Relaxed surfaces of CuGeAsSe (R3m)

Miller indices refer to the conventional cell with roughly a = 4.0 Å, c = 19.5 Å. A slab's termination, or an adsorbate's site, needn't be the most stable one. Unless it was free, the lattice is the bulk crystal's, which may come from another functional.

A (0001) slab with H added as an adsorbate (As6Cu6Ge6HSe6), relaxed in RPBE with the first 12 atoms held:
25
Lattice="0 7.0187 0 -6.0784 3.5093 0 0 0 24.8583" pbc="T T F"
Cu 0 0 6.326
Cu -2.026 3.509 6.326
Cu -4.052 7.019 6.326
Se -2.026 1.17 6.408
Se -4.052 4.679 6.408
Se 0 4.679 6.408
Ge -2.026 1.17 8.909
Ge -4.052 4.679 8.909
Ge 0 4.679 8.909
As -4.052 2.34 9.965
As 0 2.34 9.965
As -2.026 5.849 9.965
Cu -4.052 2.339 12.39
Cu -0.001 2.34 12.39
Cu -2.026 5.849 12.39
Se -2.021 3.507 13.03
Se -4.052 7.024 13.03
Se -0.005 7.016 13.03
Ge -1.868 3.418 15.461
Ge -0.158 6.928 15.461
Ge -4.052 7.201 15.461
As -4.052 4.679 16.075
As -2.026 1.17 16.631
As 0 4.679 16.631
H -4.052 4.679 17.611

A (0001) slab with H added as an adsorbate (As6Cu6Ge6HSe6), relaxed in RPBE with the first 12 atoms held:
25
Lattice="0 7.0187 0 -6.0784 3.5093 0 0 0 24.8583" pbc="T T F"
As -2.026 1.17 5.8
As -4.052 4.679 5.8
As 0 4.679 5.8
Ge 0 0 6.86
Ge -2.026 3.509 6.86
Ge -4.052 7.019 6.86
Se 0 0 9.31
Se -2.026 3.509 9.31
Se -4.052 7.019 9.31
Cu -4.052 2.34 9.965
Cu 0 2.34 9.965
Cu -2.026 5.849 9.965
As -4.052 2.428 12.425
As -6.002 5.805 12.425
As -2.103 5.805 12.425
Ge -2.026 1.17 13.364
Ge 0 4.679 13.364
Ge -4.052 4.679 13.831
Se -2.026 1.17 15.87
Se 0 4.679 15.87
Cu -6.013 3.547 16.274
Cu -2.091 3.547 16.274
Cu -4.052 6.944 16.274
Se -4.052 4.679 17.131
H -4.052 4.679 18.636

A (0001) slab with S added as an adsorbate (As6Cu6Ge6SSe6), relaxed in RPBE with the first 12 atoms held:
25
Lattice="0 7.0187 0 -6.0784 3.5093 0 0 0 24.8583" pbc="T T F"
Cu 0 0 6.326
Cu -2.026 3.509 6.326
Cu -4.052 7.019 6.326
Se -2.026 1.17 6.408
Se -4.052 4.679 6.408
Se 0 4.679 6.408
Ge -2.026 1.17 8.909
Ge -4.052 4.679 8.909
Ge 0 4.679 8.909
As -4.052 2.34 9.965
As 0 2.34 9.965
As -2.026 5.849 9.965
Cu -4.052 2.344 12.402
Cu -6.074 5.847 12.402
Cu -2.03 5.847 12.402
Se -2.021 3.506 13.035
Se -4.052 7.025 13.035
Se -0.006 7.015 13.035
Ge -1.934 3.456 15.493
Ge -0.092 6.966 15.493
Ge -4.052 7.125 15.493
As -4.052 4.679 16.38
As -2.026 1.17 16.609
As 0 4.679 16.609
S -4.052 4.679 18.48

A (0001) slab with S added as an adsorbate (As6Cu6Ge6SSe6), relaxed in RPBE with the first 12 atoms held:
25
Lattice="0 7.0187 0 -6.0784 3.5093 0 0 0 24.8583" pbc="T T F"
As -2.026 1.17 5.8
As -4.052 4.679 5.8
As 0 4.679 5.8
Ge 0 0 6.86
Ge -2.026 3.509 6.86
Ge -4.052 7.019 6.86
Se 0 0 9.31
Se -2.026 3.509 9.31
Se -4.052 7.019 9.31
Cu -4.052 2.34 9.965
Cu 0 2.34 9.965
Cu -2.026 5.849 9.965
As -4.052 2.339 12.366
As 0 2.34 12.366
As -2.027 5.849 12.503
Ge -2.026 1.243 13.466
Ge -4.115 4.642 13.466
Ge -6.016 8.153 13.467
Se -2.026 1.559 15.897
Se -4.389 4.484 15.897
Se -5.743 7.995 15.897
Cu -2.027 4.017 16.473
Cu -3.614 6.765 16.472
Cu -0.44 6.765 16.473
S -2.027 5.849 17.821
